Relaxed structures: I41/a SrWO4(001) on F-43m CuCl(100)

1 cell of SrWO4(001) on 2 of CuCl(100), with [010] along [001]; the film is strained by −1.4% and −1.4% in the plane and +0.9% along its normal. The learned potential PET-MAD placed the film on the substrate, for up to three pairs of terminations. DFT then relaxed up to 6 Å on each side of the interface, with the rest of the substrate held and the rest of the film rigid, and the same atoms of each slab alone.

The interface (18 Cl, 18 Cu, 28 O, 7 Sr and 7 W atoms), relaxed in r2SCAN+rVV10:
78
Lattice="3.7683 3.7683 0 -3.7683 3.7683 0 0 0 57.6" pbc="T T F"
Cl 0.422 5.657 7.128
Cu -1.694 5.67 7.34
Cl -0.04 1.899 7.374
Cu 3.594 3.607 8.536
Cu -0.208 3.972 8.55
Cl -1.949 3.753 10
Cl 1.825 3.786 9.982
Cu -1.869 1.872 11.318
Cu 1.898 1.898 11.277
Cl 0 1.884 12.636
Cl 0 5.652 12.636
Cu 0 0 13.968
Cu 0 3.768 13.968
Cl -1.884 3.768 15.3
Cl 1.884 3.768 15.3
Cu -1.884 1.884 16.632
Cu 1.884 1.884 16.632
Cl 0 1.884 17.965
Cl 0 5.652 17.965
Cu 0 0 19.297
Cu 0 3.768 19.297
Cl -1.884 3.768 20.629
Cl 1.884 3.768 20.629
Cu -1.884 1.884 21.962
Cu 1.884 1.884 21.962
Cl 0 1.884 23.294
Cl 0 5.652 23.294
Cu 0.487 3.806 24.543
Cu 3.325 3.813 24.588
Cl -1.908 3.737 25.648
Cl 1.874 3.582 26.258
Cu -1.518 2.324 27.295
Cu -1.534 5.021 27.483
Cl 0.046 1.385 28.616
Cl 0.299 5.712 28.679
Cu -0.005 3.549 29.006
O 1.624 3.093 30.595
O -1.456 4.014 30.6
Sr 1.971 5.431 31.456
W -1.799 5.443 31.603
O 0.468 1.323 32.521
O -0.294 5.782 32.52
O -1.364 3.228 33.486
O 1.535 3.864 33.482
W 0.086 3.545 34.479
Sr 0.087 7.315 34.503
O 0.422 2.104 35.475
O -0.246 4.986 35.476
O -2.108 3.108 36.482
O 2.282 3.981 36.483
Sr -1.799 5.428 37.479
W 1.969 5.428 37.482
O -0.349 1.972 38.478
O 0.519 5.123 38.48
O 2.403 3.239 39.466
O -2.234 3.857 39.469
Sr 0.086 3.544 40.468
W 0.085 7.313 40.465
O -0.224 1.223 41.466
O 0.397 5.864 41.463
O 1.661 3.108 42.457
O -1.487 3.981 42.458
W -1.799 5.428 43.456
Sr 1.97 5.428 43.454
O 0.519 1.355 44.454
O -0.349 5.74 44.452
O -1.356 3.211 45.465
O 1.527 3.884 45.466
W 0.086 3.544 46.458
Sr 0.087 7.312 46.459
O 0.412 2.089 47.438
O -0.238 4.999 47.439
O -2.11 3.174 48.455
O 2.285 3.915 48.451
Sr -1.797 5.428 49.432
W 1.97 5.427 49.382
O -0.371 1.906 50.39
O 0.542 5.175 50.388

The slab of F-43m CuCl(100) alone (18 Cl and 18 Cu atoms), relaxed in r2SCAN+rVV10:
36
Lattice="3.7683 3.7683 0 -3.7683 3.7683 0 0 0 35.84" pbc="T T F"
Cl 0.422 5.657 7.112
Cu -1.694 5.67 7.325
Cl -0.04 1.899 7.358
Cu 3.594 3.607 8.52
Cu -0.208 3.972 8.534
Cl -1.949 3.753 9.984
Cl 1.825 3.786 9.966
Cu -1.869 1.872 11.303
Cu 1.898 1.898 11.262
Cl 0 1.884 12.62
Cl 0 5.652 12.62
Cu 0 0 13.952
Cu 0 3.768 13.952
Cl -1.884 3.768 15.284
Cl 1.884 3.768 15.284
Cu -1.884 1.884 16.617
Cu 1.884 1.884 16.617
Cl 0 1.884 17.949
Cl 0 5.652 17.949
Cu 0 0 19.281
Cu 0 3.768 19.281
Cl -1.884 3.768 20.613
Cl 1.884 3.768 20.613
Cu -1.884 1.884 21.946
Cu 1.884 1.884 21.946
Cl 0 1.884 23.278
Cl 0 5.652 23.278
Cu 0.351 3.77 24.568
Cu 3.435 3.77 24.57
Cl -1.906 3.739 25.679
Cl 1.888 3.758 26.188
Cu -1.622 2.251 27.359
Cu -1.669 5.071 27.472
Cu 0.114 3.67 28.562
Cl 0.129 1.556 28.717
Cl 0.152 5.794 28.673

The strained slab of I41/a SrWO4(001) alone (28 O, 7 Sr and 7 W atoms), relaxed in r2SCAN+rVV10:
42
Lattice="3.7683 3.7683 0 -3.7683 3.7683 0 0 0 33.6" pbc="T T F"
O 1.711 3.061 6.896
O -1.57 3.997 6.896
Sr 1.959 5.413 7.842
W -1.811 5.414 7.917
O 0.438 1.345 8.847
O -0.29 5.716 8.842
O -1.388 3.217 9.818
O 1.536 3.844 9.819
W 0.074 3.528 10.8
Sr 0.074 7.296 10.824
O 0.404 2.091 11.801
O -0.256 4.964 11.803
O -2.121 3.091 12.815
O 2.269 3.964 12.815
Sr -1.812 5.412 13.811
W 1.956 5.412 13.814
O -0.362 1.955 14.81
O 0.506 5.106 14.812
O 2.39 3.223 15.799
O -2.247 3.84 15.801
Sr 0.073 3.527 16.8
W 0.072 7.296 16.797
O -0.237 1.207 17.798
O 0.384 5.847 17.795
O 1.648 3.091 18.789
O -1.5 3.964 18.79
W -1.812 5.412 19.789
Sr 1.957 5.412 19.786
O 0.506 1.338 20.787
O -0.362 5.723 20.785
O -1.369 3.194 21.797
O 1.514 3.867 21.799
W 0.073 3.528 22.791
Sr 0.074 7.295 22.791
O 0.399 2.072 23.77
O -0.251 4.982 23.771
O -2.123 3.157 24.787
O 2.272 3.898 24.784
W 1.957 5.41 25.715
Sr -1.81 5.411 25.764
O -0.384 1.89 26.722
O 0.529 5.159 26.72

The interface (18 Cl, 18 Cu, 28 O, 7 Sr and 7 W atoms), relaxed in r2SCAN+rVV10:
78
Lattice="3.7683 3.7683 0 -3.7683 3.7683 0 0 0 60.48" pbc="T T F"
Cl -0.596 1.895 7.661
Cu -0.149 0.659 9.406
Cu -0.17 3.131 9.417
Cl 1.725 3.617 10.511
Cl -2.046 3.944 10.527
Cu -1.687 1.894 11.35
Cu 1.918 1.921 12.179
Cl -0.129 1.885 13.113
Cl 0.16 5.652 13.099
Cu 0 0 14.414
Cu 0 3.768 14.414
Cl -1.884 3.768 15.747
Cl 1.884 3.768 15.747
Cu -1.884 1.884 17.079
Cu 1.884 1.884 17.079
Cl 0 1.884 18.411
Cl 0 5.652 18.411
Cu 0 0 19.744
Cu 0 3.768 19.744
Cl -1.884 3.768 21.076
Cl 1.884 3.768 21.076
Cu -1.884 1.884 22.408
Cu 1.884 1.884 22.408
Cl 0 1.884 23.74
Cl 0 5.652 23.74
Cu 0 0 25.073
Cu 0 3.768 25.073
Cl -1.895 3.642 26.382
Cl 1.895 3.654 26.392
Cu -1.226 5.387 27.571
Cu 1.446 5.239 27.915
Cl -0.059 1.923 28.871
Cl -0.029 6.23 29.261
Cu -0.253 4.026 29.487
Cu 0.078 1.314 30.983
Cl -1.624 4 31.355
O -0.451 1.308 32.828
O 0.482 5.697 33.031
Sr -1.814 5.362 33.91
W 1.939 5.394 33.94
O -1.448 3.094 34.903
O 1.646 3.887 34.874
O 0.407 1.162 35.879
O -0.241 5.804 35.909
Sr 0.095 3.486 36.888
W 0.09 7.258 36.887
O -2.231 3.163 37.876
O 2.415 3.833 37.875
O 0.53 1.921 38.877
O -0.343 5.068 38.876
W -1.79 5.376 39.876
Sr 1.978 5.377 39.873
O 2.289 3.058 40.872
O -2.096 3.926 40.874
O -0.211 2.042 41.861
O 0.406 4.942 41.863
W 0.094 3.492 42.859
Sr 0.093 7.261 42.862
O 1.541 3.183 43.86
O -1.355 3.804 43.857
O -0.343 1.299 44.851
O 0.53 5.689 44.852
Sr -1.79 5.377 45.848
W 1.978 5.376 45.851
O -1.479 3.058 46.846
O 1.672 3.926 46.849
O 0.433 1.166 47.861
O -0.24 5.82 47.859
Sr 0.093 3.494 48.853
W 0.094 7.261 48.853
O -2.22 3.169 49.833
O 2.407 3.819 49.832
O 0.464 1.924 50.846
O -0.277 5.066 50.849
W -1.792 5.377 51.776
Sr 1.977 5.379 51.826
O 2.224 3.036 52.784
O -2.044 3.949 52.782

The slab of F-43m CuCl(100) alone (18 Cl and 18 Cu atoms), relaxed in r2SCAN+rVV10:
36
Lattice="3.7683 3.7683 0 -3.7683 3.7683 0 0 0 38.4" pbc="T T F"
Cl -0.596 1.895 7.128
Cu -0.149 0.659 8.872
Cu -0.17 3.131 8.884
Cl 1.725 3.617 9.978
Cl -2.046 3.944 9.993
Cu -1.687 1.894 10.816
Cu 1.918 1.921 11.646
Cl -0.129 1.885 12.579
Cl 0.16 5.652 12.565
Cu 0 0 13.881
Cu 0 3.768 13.881
Cl -1.884 3.768 15.213
Cl 1.884 3.768 15.213
Cu -1.884 1.884 16.546
Cu 1.884 1.884 16.546
Cl 0 1.884 17.878
Cl 0 5.652 17.878
Cu 0 0 19.21
Cu 0 3.768 19.21
Cl -1.884 3.768 20.543
Cl 1.884 3.768 20.543
Cu -1.884 1.884 21.875
Cu 1.884 1.884 21.875
Cl 0 1.884 23.207
Cl 0 5.652 23.207
Cu 0 0 24.539
Cu 0 3.768 24.539
Cl 1.902 3.587 25.835
Cl -1.898 3.688 25.847
Cu 1.166 5.378 26.878
Cu -1.499 5.309 27.404
Cl -0.04 2.003 28.17
Cl 0.162 5.994 28.74
Cu -0.49 3.812 29.372
Cu 0.981 1.001 29.748
Cl -1.591 3.971 31.305
